Relaxed structures: amorphous SiO2/HfO2 with an oxide layer of 75% Ac and 25% Ti

Each slab has the added oxide between SiO2 below and HfO2 above. Learned potentials melted, quenched and relaxed it. DFT then relaxed only its middle, for up to 12 steps.

A slab (Ac6Hf24O109Si24Ti2), relaxed in r2SCAN:
165
Lattice="10.5 0 0 0 10.5 0 0 0 30" pbc="T T F"
O 2.996 5.014 5.19
O 5.246 6.572 5.53
O 5.366 3.873 5.591
Si 4.455 5.193 5.893
O 7.318 8.254 6.125
O 0.257 4.085 6.154
O 7.016 1.911 6.329
Si 1.819 4.564 6.257
O 10.146 8.079 6.479
Si 5.887 7.631 6.615
O 3.101 0.407 6.711
O 2.465 3.141 6.779
Si 5.922 2.995 6.851
O 1.563 6.036 6.921
O 4.772 8.794 6.868
Si 8.675 8.676 6.963
O 8.685 10.321 7.012
O 2.119 8.527 7.297
Si 8.118 1.306 7.363
Si 0.922 7.451 7.36
Si 3.418 9.474 7.444
Si 3.167 1.871 7.459
O 9.255 2.443 7.474
O 4.739 2.2 7.607
Si 10.026 3.853 7.608
O 4.248 5.209 7.551
O 6.521 4.073 7.942
O 9.201 5.213 8.008
O 6.17 6.789 7.989
O 8.483 7.932 8.389
Si 5.619 5.339 8.461
O 7.323 1.287 8.778
O 0.644 3.569 8.761
O 2.486 1.594 8.914
Si 9.276 6.598 8.907
O 0.328 7.123 8.853
O 3.622 9.763 9.047
O 5.41 5.356 10.051
Si 7.679 1.703 10.326
O 9.04 2.66 10.252
Si 0.071 3.192 10.257
O 8.78 6.338 10.412
Si 2.543 1.552 10.487
Si 3.591 9.428 10.612
O 2.818 8.002 10.786
O 6.349 2.49 10.863
O 1.067 2.099 10.961
O 0.282 4.496 11.142
O 2.561 0.106 11.2
O 3.714 2.407 11.162
O 7.992 0.467 11.345
O 4.997 9.553 11.302
Si 5.478 5.491 11.665
Si 5.152 2.579 11.965
Si 8.486 6.559 11.982
O 6.94 5.983 12.178
O 4.433 6.598 12.226
Si 2.921 7.291 12.245
O 5.107 4.138 12.415
O 1.752 6.218 12.447
Si 0.579 5.111 12.603
O 8.425 8.024 12.583
Si 8.563 0.542 12.88
O 9.655 5.884 12.932
O 10.079 10.468 13.013
O 8.512 2.193 13.178
Ac 6.064 8.56 13.233
O 5.215 1.794 13.347
O 2.945 8.43 13.362
Ac 1.423 1.429 13.59
O 0.971 4.044 13.725
O 7.722 10.207 13.984
Si 8.48 2.656 14.769
Ac 9.723 8.559 14.773
O 3.287 2.055 15.128
O 9.668 1.575 15.211
O 8.955 4.135 15.22
O 4.734 7.986 15.247
O 1.854 10.137 15.212
Ti 5.178 2.578 15.297
Ti 2.915 8.48 15.34
O 7.056 2.321 15.445
O 5.182 4.302 15.473
O 1.564 7.234 15.552
O 7.598 7.762 15.622
Ac 0.837 4.874 16.179
Ac 7.279 5.401 16.571
Hf 2.886 0.85 16.694
Si 10.061 1.205 16.736
O 1.062 1.797 16.85
O 3.676 9.56 16.876
O 9.825 10.108 16.979
Ac 6.066 9.156 17.054
O 4.808 1.825 17.152
O 9.69 6.189 17.16
O 9.135 2.147 17.636
O 5.87 7.209 18.425
O 7.577 0.138 18.67
O 2.911 1.234 18.742
O 5.672 4.378 18.693
O 3.004 7.341 18.741
O 0.415 4.392 18.784
O 3.123 4.357 18.773
Hf 4.369 2.723 18.949
O 8.278 7.844 18.872
O 8.358 4.494 18.963
Hf 9.373 9.637 18.987
Hf 4.397 6.014 19.207
Hf 9.705 6.257 19.194
O 0.28 8.195 19.288
Hf 9.703 2.822 19.378
O 0.053 0.695 19.531
O 5.873 2.322 20.21
Hf 1.955 7.777 20.325
Hf 1.847 0.997 20.446
Hf 6.961 4.269 20.377
Hf 1.808 4.399 20.402
Hf 6.916 7.707 20.39
O 5.792 9.407 20.405
Hf 6.866 0.528 20.461
O 0.678 6.098 20.609
O 0.694 2.752 20.748
O 5.814 6.016 20.72
O 3.222 2.641 20.841
O 8.328 2.598 20.841
O 2.623 9.639 20.828
O 3.195 6.03 20.919
O 8.372 6.126 20.868
O 8.446 9.628 20.896
O 1.962 0.852 22.545
O 7.213 0.852 22.534
O 1.963 4.33 22.543
O 7.214 4.329 22.535
O 1.975 7.84 22.54
O 7.226 7.84 22.53
O 4.491 0.842 22.74
O 9.743 0.842 22.741
O 4.492 4.336 22.739
O 9.743 4.335 22.741
O 4.502 7.84 22.728
O 9.754 7.839 22.731
Hf 3.375 2.589 23.031
Hf 8.626 2.588 23.024
Hf 3.387 6.088 23.022
Hf 8.639 6.087 23.017
Hf 3.386 9.59 23.024
Hf 8.639 9.589 23.016
Hf 0.717 0.84 24.131
Hf 5.97 0.841 24.123
Hf 0.718 4.335 24.13
Hf 5.97 4.335 24.123
Hf 0.724 7.838 24.124
Hf 5.976 7.838 24.116
O 2.013 2.591 24.512
O 7.263 2.59 24.503
O 2.021 6.088 24.494
O 4.831 6.093 24.544
O 7.271 6.087 24.486
O 10.08 6.092 24.548
O 2.02 9.591 24.496
O 4.832 9.587 24.546
O 7.271 9.592 24.485
O 10.079 9.585 24.547
O 4.821 2.59 24.552
O 10.069 2.588 24.554

A slab (Ac6Hf24O109Si24Ti2), relaxed in r2SCAN:
165
Lattice="10.5 0 0 0 10.5 0 0 0 30" pbc="T T F"
O 10.183 8.895 5.331
O 0.717 1.18 5.554
O 9.416 6.224 5.602
O 10.373 3.712 5.68
O 4.187 0.811 6.049
O 7.665 4.291 5.952
Si 0.645 10.102 6.026
O 5.076 3.48 6.094
Si 9.2 7.764 6.097
O 2.51 2.918 6.231
O 7.568 8.087 6.151
O 2.205 9.547 6.182
Si 9.216 4.729 6.256
Si 0.905 2.618 6.357
O 4.89 8.663 6.504
Si 3.995 2.358 6.623
Si 6.223 4.49 6.7
O 5.842 6.102 6.662
Si 3.746 9.859 6.723
Si 6.169 7.696 6.96
O 10.27 10.38 7.36
O 9.73 7.758 7.632
O 9.373 4.705 7.886
O 0.59 2.769 7.977
O 4.166 2.169 8.243
O 6.368 3.982 8.228
O 3.679 10.112 8.343
Si 9.988 9.17 8.373
O 6.127 0.39 8.525
O 6.428 7.874 8.583
Si 10.389 3.931 8.899
Si 4.596 0.791 9.006
O 0.977 9.071 8.994
O 8.571 9.499 9.051
O 0.973 5.03 9.405
Si 7.239 10.269 9.629
Si 6.042 4.414 9.801
O 9.582 3.135 10.032
Si 6.88 7.469 10.084
O 6.129 6.01 10.178
O 4.573 3.905 10.304
O 7.868 1.028 10.46
O 4.488 0.708 10.582
O 8.385 7.16 10.617
O 2.04 7.324 10.624
Si 1.345 8.812 10.572
O 6.609 9.062 10.639
O 7.105 3.601 10.691
Si 1.403 5.793 10.774
Si 8.328 2.584 10.918
O 2.08 10.174 11.175
O 2.4 4.801 11.531
O 10.435 8.631 11.463
O 0.041 5.984 11.617
Si 3.338 0.672 11.726
Si 3.702 3.856 11.681
Si 9.503 7.215 11.819
O 3.168 2.298 11.995
O 8.778 2.431 12.423
O 4.589 4.601 12.827
O 5.581 7.261 12.872
Ac 9.303 0.195 12.979
O 3.906 10.314 12.972
O 8.951 7.203 13.289
Ti 5.522 9.167 13.294
O 6.935 10.141 13.278
Si 4.83 6.025 13.642
O 0.795 1.223 14.127
O 3.481 6.58 14.303
O 0.757 4.021 14.686
O 5.853 5.508 14.889
Si 0.336 2.49 15.05
O 5.08 9.08 15.01
Ac 8.76 5.194 15.07
O 8.981 10.038 15.221
O 9.23 2.553 15.337
Ac 2.623 9.751 15.263
O 0.767 8.01 15.352
O 5.842 2.887 15.768
Ac 1.967 5.746 15.954
Ti 9.701 8.654 16.101
Si 5.633 4.394 16.187
O 8.452 7.338 16.188
Ac 7.526 1.24 16.493
O 1.03 2.116 16.523
Ac 5.946 7.638 16.824
O 4.214 4.883 16.9
O 3.358 0.903 17.032
O 10.372 5.219 17.043
O 6.923 4.916 17.077
O 3.5 8.756 17.296
O 0.041 9.672 17.429
Si 2.178 1.852 17.575
O 7.118 9.526 17.567
O 2.524 3.18 18.406
Hf 3.695 10.04 18.776
O 1.745 0.887 18.881
O 8.416 1.065 18.88
O 8.803 3.64 18.854
O 1.945 5.738 18.941
O 5.398 0.785 19.009
O 5.421 3.484 18.98
Hf 10.309 5.012 18.963
O 5.419 6.08 18.983
O 8.601 6.177 19.043
Hf 3.789 4.691 19.113
Hf 7.098 4.686 19.238
Hf 0.318 9.782 19.336
O 5.138 8.78 19.409
O 0.164 7.748 19.478
Hf 7.07 9.99 19.516
O 2.266 8.982 19.936
O 8.997 9.35 19.998
O 0.3 3.316 20.255
Hf 8.904 2.203 20.411
Hf 5.359 2.123 20.542
Hf 1.787 7.087 20.49
Hf 1.927 2.171 20.597
Hf 5.478 7.234 20.625
Hf 8.858 7.409 20.589
O 7.167 3.264 20.741
O 3.565 3.43 20.742
O 3.586 0.82 20.943
O 3.637 6.186 20.926
O 7.075 8.412 20.874
O 0.161 0.781 20.962
O 7.062 5.923 21.025
O 7.027 0.805 21.097
O 0.059 5.982 21.053
O 1.841 1.94 22.679
O 5.34 1.937 22.679
O 8.846 1.942 22.681
O 1.839 7.189 22.677
O 5.343 7.186 22.675
O 8.851 7.192 22.678
O 1.837 4.662 22.876
O 5.339 4.66 22.872
O 8.841 4.662 22.872
O 1.842 9.912 22.878
O 5.34 9.91 22.873
O 8.843 9.912 22.877
Hf 0.092 0.527 23.165
Hf 3.59 0.526 23.164
Hf 7.09 0.524 23.164
Hf 0.089 5.779 23.161
Hf 3.588 5.774 23.157
Hf 7.089 5.774 23.16
Hf 1.837 3.189 24.264
Hf 5.337 3.188 24.264
Hf 8.84 3.191 24.264
Hf 1.841 8.438 24.264
Hf 5.34 8.436 24.262
Hf 8.843 8.44 24.266
O 0.09 1.898 24.637
O 3.588 1.893 24.637
O 7.086 1.893 24.635
O 0.09 7.146 24.638
O 3.592 7.141 24.631
O 7.091 7.143 24.631
O 0.086 4.34 24.691
O 3.589 4.334 24.685
O 7.088 4.335 24.687
O 0.092 9.588 24.694
O 3.592 9.583 24.689
O 7.089 9.584 24.69

A slab (Ac6Hf24O109Si24Ti2), relaxed in r2SCAN:
165
Lattice="10.5 0 0 0 10.5 0 0 0 29" pbc="T T F"
O 1.71 0.561 5.021
O 2.025 3.406 5.148
O 2.77 6.049 5.411
O 9.518 6.581 5.401
O 8.828 3.955 5.459
O 4.935 7.755 5.524
O 2.35 8.626 5.529
O 10.242 9.147 5.495
Si 1.447 2 5.742
O 10.325 1.927 5.864
Si 1.227 9.735 5.864
O 7.623 1.511 5.969
Si 3.375 7.465 5.979
Si 2.111 4.739 6.124
O 7.717 8.217 6.075
Si 8.882 2.516 6.236
Si 9.522 5.212 6.243
Si 9.323 7.994 6.183
Si 6.15 8.318 6.495
O 0.576 4.932 6.623
O 5.924 9.937 6.587
Si 6.875 0.625 7.135
O 2.175 1.933 7.199
O 3.033 4.495 7.42
O 1.116 10.161 7.454
O 8.635 5.38 7.611
O 3.365 7.484 7.604
O 9.944 7.774 7.689
O 8.842 2.826 7.834
O 5.944 7.46 7.875
O 8.086 10.448 7.98
O 5.98 1.523 8.128
Si 1.67 0.915 8.351
Si 8.258 4.146 8.586
Si 4.543 7.228 8.694
O 6.67 3.954 8.809
Si 3.23 4.434 9.006
Si 5.725 2.691 9.23
O 0.591 1.801 9.256
O 4.194 3.165 9.313
Si 9.809 7.741 9.305
O 2.849 0.445 9.357
O 4.12 5.777 9.37
Si 8.208 10.24 9.611
O 1.763 4.164 9.718
O 9.462 4.07 9.759
O 0.812 7.279 9.845
O 4.448 8.295 9.847
O 9.53 9.329 9.799
O 6.757 9.592 9.907
Si 0.399 3.268 10
O 8.655 6.906 10.007
O 6.16 2.27 10.715
O 8.342 0.899 10.794
Si 5.52 9.05 10.756
Si 2.975 0.066 10.942
O 2.08 9.193 11.119
Si 1.291 7.785 11.305
O 4.549 10.241 11.35
O 0.263 2.947 11.611
Si 7.28 1.78 11.779
O 2.355 1.049 11.998
O 6.048 8.165 11.959
O 10.478 8.113 12.157
O 8.199 3.061 12.296
O 2.197 6.87 12.327
Ac 8.285 7.116 12.348
Ac 0.298 0.035 12.77
Si 9.72 3.354 12.79
O 6.595 1.157 13.068
O 9.86 4.92 13.236
O 8.524 9.442 13.208
Si 2.375 7.402 13.87
Ac 5.237 9.501 13.922
O 10.085 2.407 14.065
O 1.918 8.929 14.154
O 3.945 7.228 14.293
O 6.962 7.814 14.591
O 9.537 7.306 15.019
Ti 8.449 9.309 14.968
Hf 10.322 5.468 15.112
O 1.729 6.433 15.064
O 9.991 10.486 15.262
O 7.09 10.347 15.438
O 4.331 0.582 15.503
Ac 6.443 2.072 15.767
O 8.46 4.979 15.804
Hf 10.408 1.982 16.087
O 0.74 3.942 16.117
Ti 3.795 6.517 16.096
Hf 7.508 6.703 16.132
O 1.817 1.211 16.177
O 5.491 6.005 16.259
Si 3.389 1.197 16.637
Ac 1.013 9.064 16.637
O 8.636 2.58 16.715
O 8.388 8.426 16.883
O 4.182 2.595 17.012
O 3.466 8.019 16.968
O 3.123 5.285 17.446
O 10.171 5.645 17.912
O 9.84 0.137 17.988
O 3.252 0.278 18.01
O 6.718 0.703 18.046
O 7.402 5.89 17.988
O 6.534 3.47 18.105
Hf 8.529 4.147 18.085
Hf 1.389 4.435 18.168
O 0.19 2.79 18.299
Hf 7.882 9.581 18.431
Hf 4.626 4.159 18.499
O 6.181 8.405 18.846
O 1.181 8.059 18.922
O 2.758 3.285 19.084
Ac 3.694 8.337 19.393
Hf 10.098 1.321 19.569
O 8.524 2.765 19.619
Hf 10.307 6.819 19.639
O 8.652 8.056 19.635
Hf 3.319 1.449 19.718
Hf 6.731 1.833 19.651
Hf 6.976 6.767 19.69
O 5.111 5.717 19.818
O 4.959 2.771 19.951
O 1.251 5.381 20.025
O 8.329 0.279 20.144
O 1.471 0.572 20.128
O 8.564 5.452 20.146
O 4.847 0.15 20.195
O 3.21 1.486 21.779
O 6.71 1.494 21.784
O 10.204 1.49 21.773
O 3.219 6.735 21.774
O 6.725 6.742 21.778
O 10.209 6.736 21.769
O 3.215 4.207 21.974
O 6.714 4.214 21.981
O 10.214 4.208 21.97
O 3.217 9.459 21.966
O 6.715 9.463 21.973
O 10.212 9.463 21.963
Hf 1.463 0.075 22.252
Hf 4.965 0.078 22.264
Hf 8.463 0.082 22.258
Hf 1.464 5.321 22.256
Hf 4.965 5.326 22.263
Hf 8.467 5.329 22.26
Hf 3.211 2.736 23.366
Hf 6.712 2.743 23.37
Hf 10.21 2.737 23.362
Hf 3.216 7.989 23.357
Hf 6.72 7.991 23.362
Hf 10.215 7.99 23.352
O 1.455 1.441 23.727
O 4.958 1.444 23.74
O 8.463 1.448 23.736
O 1.464 6.693 23.722
O 4.97 6.694 23.733
O 8.475 6.697 23.735
O 1.462 3.884 23.79
O 4.959 3.887 23.794
O 8.464 3.892 23.791
O 1.466 9.135 23.777
O 4.965 9.135 23.786
O 8.468 9.141 23.784

A slab (Ac6Hf24O109Si24Ti2), relaxed in r2SCAN:
165
Lattice="10.5 0 0 0 10.5 0 0 0 30" pbc="T T F"
O 8.546 9.016 5.338
O 9.991 1.163 5.535
O 8.214 6.169 5.567
O 1.482 3.083 5.963
O 9.409 3.753 5.98
Si 7.879 7.685 6.101
Si 9.007 10.452 6.089
O 6.736 4.058 6.163
O 2.165 5.665 6.247
O 7.59 0.715 6.306
Si 10.462 2.546 6.324
O 6.249 7.796 6.256
Si 8.198 4.75 6.41
O 4.088 3.887 6.584
O 3.49 7.952 6.55
Si 2.477 4.132 6.731
O 5.176 10.099 6.772
Si 4.969 8.501 6.994
Si 2.273 7.023 7.145
Si 5.566 3.624 7.212
O 0.841 7.789 7.194
Si 6.334 0.602 7.324
O 9.816 9.944 7.414
O 5.664 2.043 7.524
O 8.616 7.689 7.539
O 10.492 2.224 7.906
Si 10.016 8.405 7.915
O 8.33 4.993 8.027
O 2.137 4.033 8.316
O 5.89 4.426 8.611
O 4.992 8.235 8.583
O 6.987 0.029 8.689
O 2.608 6.528 8.67
Si 7.31 4.896 9.291
Si 1.819 5.261 9.347
Si 0.306 1.55 9.378
O 9.998 8.01 9.519
O 10.247 0.122 9.744
O 1.929 1.471 9.713
O 0.236 5.555 9.707
O 7.959 6.181 10.081
Si 4.725 8.772 10.101
O 3.456 9.788 10.08
Si 6.647 0.464 10.206
O 7.658 3.63 10.293
Si 9.571 6.584 10.273
O 5.584 1.663 10.359
O 10.083 2.589 10.451
O 2.617 4.987 10.679
Si 2.568 0.454 10.817
O 5.993 9.598 10.804
O 7.976 1.003 10.973
Si 8.599 2.572 11.076
O 4.532 7.529 11.096
O 3.538 1.31 11.841
Si 4.959 2.1 11.805
O 4.66 3.697 11.797
O 9.639 7.002 11.828
Ac 9.808 9.548 11.827
O 1.546 10.407 11.919
Si 3.248 4.48 12.039
Si 4.909 6.961 12.571
O 8.63 2.754 12.659
O 6.336 6.242 12.675
O 2.203 3.674 12.901
O 3.737 5.821 12.874
O 5.802 1.738 13.103
O 7.845 8.79 13.263
Hf 8.17 6.831 13.617
O 4.71 8.119 13.731
O 9.281 5.045 13.798
Ac 1.832 1.375 14.09
Si 9.022 3.453 14.099
O 0.161 9.907 14.333
Ac 6.223 10.162 14.314
O 10.451 2.894 14.586
Ac 1.234 5.236 14.68
O 1.767 7.84 14.795
Ac 5.559 4.372 14.852
O 9.729 7.425 14.934
O 7.792 3.355 15.132
O 3.88 0.338 15.16
O 7.119 6.31 15.188
Si 0.333 8.585 15.245
Ti 3.559 7.748 15.306
O 2.825 3.37 15.453
O 3.76 6.049 15.603
O 3.836 8.613 16.804
O 0.454 8.865 16.843
O 0.478 5.376 16.944
O 6.129 9.924 16.867
Si 2.937 2.985 17.003
Ac 8.447 5.521 17.034
Hf 4.254 0.128 17.085
O 4.388 2.27 17.22
O 6.124 4.547 17.203
O 1.732 2.076 17.529
O 2.971 4.342 17.968
O 7.67 7.533 18.54
O 2.81 10.345 18.549
O 8.32 3.425 18.627
Hf 4.871 4.601 18.656
Hf 1.313 5.458 18.742
O 2.181 7.31 18.709
Hf 1.171 9.085 18.666
O 7.929 0.25 18.77
Hf 6.578 9.209 18.844
O 0.212 0.372 18.917
Hf 6.848 2.085 19.048
O 5.334 0.589 19.069
Ti 1.153 1.912 19.39
O 0.631 3.687 19.427
O 9.935 5.851 19.457
O 5.02 6.308 19.488
O 5.489 3.228 19.82
O 10.142 8.697 19.998
O 4.94 8.846 20.043
Hf 3.795 0.061 20.329
Hf 9.212 0.14 20.317
Hf 9.261 3.817 20.33
Hf 3.523 7.244 20.318
Hf 8.684 7.211 20.286
O 2.496 1.691 20.607
O 10.189 1.923 20.681
O 2.358 5.626 20.673
O 2.413 9.044 20.743
O 7.656 9.049 20.735
O 7.711 1.923 20.776
O 7.87 5.404 20.809
O 3.64 0.209 22.412
O 8.892 0.212 22.42
O 3.639 3.713 22.413
O 8.889 3.715 22.42
O 3.641 7.212 22.412
O 8.891 7.211 22.419
O 1.112 0.217 22.611
O 6.364 0.219 22.611
O 1.111 3.716 22.609
O 6.363 3.718 22.612
O 1.113 7.215 22.61
O 6.365 7.218 22.613
Hf 2.226 1.967 22.896
Hf 7.478 1.967 22.903
Hf 2.227 5.466 22.897
Hf 7.479 5.467 22.905
Hf 2.228 8.966 22.897
Hf 7.48 8.967 22.904
Hf 4.891 0.215 23.997
Hf 10.144 0.216 24.004
Hf 4.891 3.716 23.997
Hf 10.144 3.716 24.003
Hf 4.891 7.216 23.998
Hf 10.144 7.215 24.003
O 0.79 1.967 24.424
O 3.597 1.964 24.367
O 6.038 1.966 24.425
O 8.848 1.967 24.376
O 0.791 5.465 24.423
O 3.598 5.467 24.368
O 6.038 5.466 24.425
O 8.849 5.468 24.379
O 0.79 8.967 24.423
O 3.598 8.964 24.37
O 6.038 8.969 24.424
O 8.85 8.963 24.377

A slab (Ac6Hf24O109Si24Ti2), relaxed in r2SCAN:
165
Lattice="10.5 0 0 0 10.5 0 0 0 30" pbc="T T F"
O 1.194 2.421 5.309
O 9.444 0.815 5.668
O 3.773 2.955 5.734
O 1.853 4.984 5.691
O 1.628 7.661 5.786
O 5.391 8.342 5.942
Si 2.246 3.444 6.026
O 3.962 6.274 6.013
O 7.312 9.922 5.967
O 5.031 0.62 6.082
Si 0.433 1.247 6.13
O 1.341 10.381 6.087
O 9.752 8.802 6.257
Si 2.404 6.354 6.381
O 6.418 5.698 6.513
Si 0.856 8.887 6.525
Si 8.786 10.09 6.52
Si 4.861 2.137 6.641
Si 5.823 9.786 6.556
O 6.269 3.005 6.653
Si 5.295 6.881 6.656
Si 6.443 4.4 7.505
O 0.125 1.775 7.634
O 2.088 3.343 7.625
O 2.34 6.485 8.01
O 1.108 8.76 8.122
O 8.699 10.322 8.135
O 4.353 1.982 8.192
O 5.719 9.681 8.185
O 5.27 7.155 8.258
O 5.158 4.375 8.501
O 7.704 4.504 8.537
Si 0.986 2.712 8.614
Si 1.553 7.498 9.024
Si 5.941 8.342 9.114
Si 4.507 3.137 9.3
O 0.121 3.906 9.261
O 7.493 8.396 9.502
Si 8.219 9.916 9.629
O 0.394 6.593 9.695
O 1.486 1.718 9.801
O 3.155 3.805 9.871
O 7.099 0.575 9.971
Si 7.725 4.531 10.19
O 2.487 8.07 10.199
Si 0.149 5.125 10.312
O 5.051 8.592 10.443
O 5.352 2.507 10.54
O 3.276 0.067 10.836
O 7.847 3.019 10.783
O 9.101 5.176 10.857
O 6.451 5.294 10.879
O 9.186 9.786 10.866
Si 6.775 1.778 10.976
Si 3.572 8.967 10.987
Si 2.113 1.155 11.177
Si 2.752 4.013 11.418
O 1.282 4.748 11.445
O 2.732 2.475 11.997
O 3.941 4.857 12.08
O 1.089 0.452 12.182
Si 5.524 5.258 12.276
O 6.808 1.305 12.5
O 3.573 8.591 12.555
O 5.478 6.76 12.856
Ac 8.315 9.355 13.052
O 6.224 4.194 13.242
O 10.174 2.303 13.422
Si 4.752 8.049 13.542
Si 0.557 0.986 13.645
Ac 8.621 3.999 13.56
O 8.709 6.903 13.696
O 5.915 9.168 13.807
Ac 5.005 1.906 14.134
O 10.223 10.248 14.314
O 1.976 1.312 14.479
O 4.23 7.864 15.051
O 4.165 3.912 15.155
O 1.877 6.056 15.268
Ti 8.723 6.886 15.473
O 7.055 2.575 15.583
O 8.775 5.051 15.786
O 6.972 7.218 15.95
O 7.744 9.929 15.86
O 5.31 0.414 16.036
Si 1.635 1.749 16.036
Ti 2.763 4.735 15.958
Hf 5.825 8.925 16.032
O 9.95 8.069 16.089
O 0.071 1.423 16.186
O 1.514 3.367 16.227
Hf 9.679 10.145 16.555
Ac 6.087 4.866 16.679
O 2.62 0.923 16.976
Ac 2.114 7.845 16.953
Hf 6.887 1.212 17.06
O 3.627 5.624 17.338
O 4.509 8.555 17.497
Ac 9.795 3.566 17.563
O 8.709 0.999 17.783
O 0.392 9.542 18.066
O 6.45 2.728 18.306
O 7.037 5.755 18.547
O 3.17 3.203 18.588
O 1.153 5.943 18.55
O 6.623 9.702 18.587
O 0.758 2.141 18.804
Hf 2.718 1.3 18.974
O 2.76 9.545 19.233
Hf 3.101 5.01 19.328
Hf 4.696 9.001 19.382
O 4.564 0.96 19.731
O 4.422 7.013 19.753
O 9.784 4.093 19.963
O 9.601 8.04 20.063
Hf 0.751 9.373 20.113
Hf 7.963 9.557 20.119
Hf 5.876 2.525 20.25
O 4.775 4.376 20.185
Hf 6.172 5.943 20.26
Hf 0.2 6.064 20.314
O 9.627 0.269 20.362
Hf 10.36 2.144 20.518
O 6.914 7.901 20.741
O 1.622 0.862 20.762
O 7.112 0.868 20.776
O 1.771 4.603 20.773
O 1.569 7.619 20.769
O 7.103 4.152 20.856
O 0.502 2.526 22.418
O 5.752 2.524 22.419
O 0.501 6.027 22.416
O 5.75 6.027 22.418
O 0.501 9.528 22.416
O 5.75 9.525 22.417
O 3.03 2.518 22.614
O 8.279 2.52 22.615
O 3.029 6.017 22.613
O 8.28 6.018 22.616
O 3.029 9.518 22.613
O 8.279 9.518 22.613
Hf 1.916 0.769 22.902
Hf 7.166 0.768 22.901
Hf 1.917 4.268 22.902
Hf 7.167 4.27 22.903
Hf 1.917 7.769 22.9
Hf 7.167 7.769 22.902
Hf 4.502 2.518 24.004
Hf 9.753 2.519 24.003
Hf 4.502 6.018 24.003
Hf 9.753 6.019 24.002
Hf 4.502 9.517 24.002
Hf 9.752 9.518 24.002
O 0.548 0.773 24.375
O 3.357 0.767 24.428
O 5.798 0.77 24.374
O 8.607 0.768 24.426
O 0.548 4.274 24.372
O 3.356 4.267 24.428
O 5.797 4.273 24.375
O 8.607 4.268 24.43
O 0.548 7.774 24.373
O 3.357 7.767 24.426
O 5.797 7.773 24.375
O 8.608 7.768 24.427
